Relaxed structures from a DFT study of gaseous B(O)H; name: hydridooxoboron

They can include metastable forms and fragments. An ion may have rearranged or come apart. Learned potentials proposed many of the starting structures.

The neutral form of B(O)H (1 B, 1 H and 1 O atoms, singlet), relaxed in ωB97X-D3(BJ):
3
pbc="F F F"
B 0.001 0.002 -0.009
O -0.133 -0.237 1.16
H 0.132 0.235 -1.151

The cation of B(O)H (1 B, 1 H and 1 O atoms, charge +1, doublet), relaxed in ωB97X-D3(BJ):
3
pbc="F F F"
B 0.005 0.008 -0.041
O -0.15 -0.249 1.228
H 0.145 0.241 -1.188
